Relaxed crystal structures

CsAl2F7 (P2/m), relaxed in r2SCAN0:
{"group": "P2/m", "cell": {"a": 5.784, "b": 3.634, "c": 7.198, "beta": 103.88}, "sites": [["Cs", "1a", 0, 0, 0], ["Al", "2n", 0.3133, 0.5, 0.5998], ["F", "1f", 0, 0.5, 0.5], ["F", "2m", 0.3107, 0, 0.5879], ["F", "2n", 0.29, 0.5, 0.8307], ["F", "2n", 0.3617, 0.5, 0.3532]]}

Cs2KAlF6 (Fm-3m), relaxed in r2SCAN0:
{"group": "Fm-3m", "cell": {"a": 8.826}, "sites": [["Cs", "8c", 0.25, 0.25, 0.25], ["K", "4b", 0.5, 0.5, 0.5], ["Al", "4a", 0, 0, 0], ["F", "24e", 0.2052, 0, 0]]}

Cs2NaAl3F12 (R-3m), relaxed in r2SCAN0:
{"group": "R-3m", "cell": {"a": 6.979, "c": 18.155}, "sites": [["Cs", "6c", 0, 0, 0.3783], ["Na", "3a", 0, 0, 0], ["Al", "9d", 0.5, 0, 0.5], ["F", "18h", -0.1544, 0.1544, 0.0708], ["F", "18h", 0.1248, -0.1248, 0.1729]]}

Cs2LiAl3F12 (P4332), relaxed in r2SCAN0:
{"group": "P4_332", "cell": {"a": 9.83}, "sites": [["Cs", "8c", 0.0102, 0.0102, 0.0102], ["Li", "4b", 0.625, 0.625, 0.625], ["Al", "12d", 0.125, 0.3749, 0.8751], ["F", "24e", 0.6874, 0.4841, 0.4977], ["F", "24e", 0.3121, 0.4925, 0.4941]]}

CsMgAlF6 (Imma), relaxed in r2SCAN0:
{"group": "Imma", "cell": {"a": 6.983, "b": 7.155, "c": 9.987}, "sites": [["Cs", "4e", 0, 0.25, 0.6251], ["Mg", "4a", 0, 0, 0], ["Al", "4c", 0.25, 0.25, 0.25], ["F", "4e", 0, 0.25, 0.9247], ["F", "4e", 0, 0.25, 0.3022], ["F", "16j", 0.2025, 0.0736, 0.129]]}

CsCaAlF6 (F-43m), relaxed in r2SCAN0:
{"group": "F-43m", "cell": {"a": 8.264}, "sites": [["Cs", "4c", 0.25, 0.25, 0.25], ["Ca", "4b", 0.5, 0.5, 0.5], ["Al", "4a", 0, 0, 0], ["F", "24f", 0.2205, 0, 0]]}

Cs2NaAl3F12 (P4332), relaxed in r2SCAN0:
{"group": "P4_332", "cell": {"a": 10.059}, "sites": [["Cs", "8c", 0.0097, 0.0097, 0.0097], ["Na", "4b", 0.625, 0.625, 0.625], ["Al", "12d", 0.125, 0.3812, 0.8688], ["F", "24e", 0.687, 0.4692, 0.4957], ["F", "24e", 0.3125, 0.4879, 0.488]]}

Cs2LiAl3F12 (R-3m), relaxed in r2SCAN0:
{"group": "R-3m", "cell": {"a": 6.928, "c": 17.407}, "sites": [["Cs", "6c", 0, 0, 0.373], ["Li", "3a", 0, 0, 0], ["Al", "9d", 0.5, 0, 0.5], ["F", "18h", -0.1385, 0.1385, 0.0685], ["F", "18h", 0.1253, -0.1253, 0.1819]]}
